Relaxed crystal structures

TiW2O6 (Cmmm), relaxed in r2SCAN+U:
{"group": "Cmmm", "cell": {"a": 3.867, "b": 13.736, "c": 3.984}, "sites": [["Ti", "2a", 0, 0, 0], ["W", "4j", 0, 0.1584, 0.5], ["O", "2b", 0.5, 0, 0], ["O", "2d", 0, 0, 0.5], ["O", "4i", 0, 0.1505, 0], ["O", "4j", 0, 0.3113, 0.5]]}

TiW2O6 (Pnnm), relaxed in r2SCAN+U:
{"group": "Pnnm", "cell": {"a": 14.177, "b": 4.72, "c": 3.027}, "sites": [["Ti", "2a", 0, 0, 0], ["W", "4g", 0.3358, 0.0072, 0], ["O", "4g", 0.0954, 0.2977, 0], ["O", "4g", 0.4351, 0.3118, 0], ["O", "4g", 0.7661, 0.2794, 0]]}

TiW2O6 (Pbcn), relaxed in r2SCAN+U:
{"group": "Pbcn", "cell": {"a": 14.01, "b": 5.589, "c": 5.132}, "sites": [["Ti", "4c", 0, 0.153, 0.25], ["W", "8d", 0.1638, 0.3509, 0.7607], ["O", "8d", 0.087, 0.37, 0.4086], ["O", "8d", 0.0734, 0.1212, 0.9238], ["O", "8d", 0.2566, 0.1257, 0.6043]]}

TiW2O6 (P3m1), relaxed in r2SCAN+U:
{"group": "P3m1", "cell": {"a": 8.573, "c": 4.662}, "sites": [["Ti", "3d", 0.1148, -0.1148, 0.5], ["W", "3d", 0.4315, -0.4315, 0.0068], ["W", "3d", 0.7676, -0.7676, 0.0014], ["O", "1a", 0, 0, 0.3032], ["O", "1b", "1/3", "2/3", 0.3102], ["O", "1c", "2/3", "1/3", 0.3035], ["O", "6e", 0.3306, -0.0037, 0.2267], ["O", "3d", 0.8852, -0.8852, 0.708], ["O", "3d", 0.2206, -0.2206, 0.7478], ["O", "3d", 0.549, -0.549, 0.7588]]}

TiW2O6 (Pmn21), relaxed in r2SCAN+U:
{"group": "Pmn2_1", "cell": {"a": 2.998, "b": 57.059, "c": 4.737}, "sites": [["Ti", "2a", 0, 0.0195, 0.0012], ["Ti", "2a", 0, -0.059, 0.0007], ["Ti", "2a", 0, 0.098, 0], ["Ti", "2a", 0, -0.1374, -0.002], ["W", "2a", 0, 0.1783, -0.0038], ["W", "2a", 0, -0.2212, -0.0041], ["W", "2a", 0, 0.2641, -0.0042], ["W", "2a", 0, -0.307, -0.0042], ["W", "2a", 0, 0.3499, -0.0042], ["W", "2a", 0, -0.3928, -0.0042], ["W", "2a", 0, 0.4357, -0.0042], ["W", "2a", 0, -0.4786, -0.0042], ["O", "2a", 0, 0.0429, 0.3233], ["O", "2a", 0, -0.0036, 0.6947], ["O", "2a", 0, -0.0356, 0.3232], ["O", "2a", 0, -0.0821, 0.6962], ["O", "2a", 0, 0.1216, 0.323], ["O", "2a", 0, 0.0749, 0.6952], ["O", "2a", 0, -0.1142, 0.3254], ["O", "2a", 0, -0.1613, 0.7108], ["O", "2a", 0, 0.2039, 0.2814], ["O", "2a", 0, 0.1538, 0.6962], ["O", "2a", 0, -0.196, 0.2845], ["O", "2a", 0, -0.2467, 0.7097], ["O", "2a", 0, 0.2896, 0.2818], ["O", "2a", 0, 0.2387, 0.7092], ["O", "2a", 0, -0.2815, 0.2818], ["O", "2a", 0, -0.3325, 0.71], ["O", "2a", 0, 0.3754, 0.2816], ["O", "2a", 0, 0.3244, 0.71], ["O", "2a", 0, -0.3673, 0.2816], ["O", "2a", 0, -0.4183, 0.71], ["O", "2a", 0, 0.4612, 0.2816], ["O", "2a", 0, 0.4102, 0.71], ["O", "2a", 0, -0.453, 0.2816], ["O", "2a", 0, -0.5041, 0.71]]}

TiW2O6 (P-421m), relaxed in r2SCAN+U:
{"group": "P-42_1m", "cell": {"a": 4.638, "c": 37.758}, "sites": [["Ti", "2c", 0, 0.5, 0.0198], ["Ti", "2c", 0, 0.5, -0.0583], ["Ti", "2c", 0, 0.5, 0.098], ["Ti", "2c", 0, 0.5, -0.1363], ["W", "2c", 0, 0.5, 0.1777], ["W", "2c", 0, 0.5, -0.2201], ["W", "2c", 0, 0.5, 0.2634], ["W", "2c", 0, 0.5, -0.3063], ["W", "2c", 0, 0.5, 0.3494], ["W", "2c", 0, 0.5, -0.3924], ["W", "2c", 0, 0.5, 0.4355], ["W", "2c", 0, 0.5, -0.4785], ["O", "4e", 0.3053, 0.8053, 0.0196], ["O", "4e", 0.3054, 0.8054, -0.0586], ["O", "4e", 0.3048, 0.8048, 0.0977], ["O", "4e", 0.2993, 0.7993, -0.1362], ["O", "4e", 0.3036, 0.8036, 0.1771], ["O", "4e", 0.304, 0.804, -0.2204], ["O", "4e", 0.3041, 0.8041, 0.2633], ["O", "4e", 0.3039, 0.8039, -0.3064], ["O", "4e", 0.3039, 0.8039, 0.3494], ["O", "4e", 0.3039, 0.8039, -0.3924], ["O", "4e", 0.304, 0.804, 0.4354], ["O", "4e", 0.3039, 0.8039, -0.4785]]}

TiW2O6 (P21/c), relaxed in r2SCAN+U:
{"group": "P2_1/c", "cell": {"a": 7.771, "b": 4.665, "c": 5.6, "beta": 92.56}, "sites": [["Ti", "2a", 0, 0, 0], ["W", "4e", 0.3278, 0.0036, 0.3244], ["O", "4e", 0.0941, 0.2957, 0.7867], ["O", "4e", 0.4345, 0.3055, 0.1296], ["O", "4e", 0.7746, 0.307, 0.4824]]}

TiW2O6 (Fdd2), relaxed in r2SCAN+U:
{"group": "Fdd2", "cell": {"a": 5.494, "b": 29.749, "c": 5.548}, "sites": [["Ti", "8a", 0, 0, 0], ["W", "16b", 0.018, 0.1684, 0.5345], ["O", "16b", 0.0001, 0.2617, 0.0208], ["O", "16b", 0.0003, 0.4032, 0.0419], ["O", "16b", 0.002, 0.4326, 0.5237]]}

TiW2O6 (P21/c), relaxed in r2SCAN+U:
{"group": "P2_1/c", "cell": {"a": 31.262, "b": 4.643, "c": 5.6, "beta": 92.29}, "sites": [["Ti", "4e", 0.0395, -0.0054, 0.1585], ["Ti", "4e", 0.1177, 0.0039, 0.4737], ["W", "4e", 0.2, 0.0016, 0.7851], ["W", "4e", 0.2857, 0, 0.1325], ["W", "4e", 0.3714, 0, 0.4796], ["W", "4e", 0.4572, 0, 0.8265], ["O", "4e", 0.0632, 0.3043, 0.9406], ["O", "4e", 0.0155, 0.6958, 0.3675], ["O", "4e", 0.1419, 0.2965, 0.2515], ["O", "4e", 0.0944, 0.697, 0.6776], ["O", "4e", 0.2265, 0.3037, 0.5882], ["O", "4e", 0.1742, 0.6932, 0.9793], ["O", "4e", 0.3119, 0.3047, 0.9353], ["O", "4e", 0.2594, 0.6943, 0.3295], ["O", "4e", 0.3976, 0.3049, 0.282], ["O", "4e", 0.3453, 0.6952, 0.6772], ["O", "4e", 0.4833, 0.3048, 0.629], ["O", "4e", 0.431, 0.6952, 0.0239]]}

TiW2O6 (P21), relaxed in r2SCAN+U:
{"group": "P2_1", "cell": {"a": 5.586, "b": 4.671, "c": 15.606, "beta": 93.13}, "sites": [["Ti", "2a", 0.0704, 0, 0.1597], ["Ti", "2a", 0.2517, 0.5076, 0.9987], ["W", "2a", 0.1033, 0.0008, 0.6719], ["W", "2a", 0.2496, 0.5034, 0.5], ["W", "2a", 0.428, -0.0061, 0.8387], ["W", "2a", 0.3948, 0.0022, 0.329], ["O", "2a", 0.056, 0.1986, 0.5528], ["O", "2a", 0.0368, 0.1872, 0.0501], ["O", "2a", 0.1344, 0.7889, 0.7891], ["O", "2a", 0.092, 0.8023, 0.2746], ["O", "2a", 0.2215, 0.2993, 0.8873], ["O", "2a", 0.2007, 0.3072, 0.3808], ["O", "2a", 0.299, 0.6992, 0.6189], ["O", "2a", 0.271, 0.6887, 0.1122], ["O", "2a", 0.4084, 0.1998, 0.7204], ["O", "2a", 0.3591, 0.1932, 0.2092], ["O", "2a", 0.4431, 0.8101, 0.4481], ["O", "2a", 0.4628, 0.7856, 0.956]]}
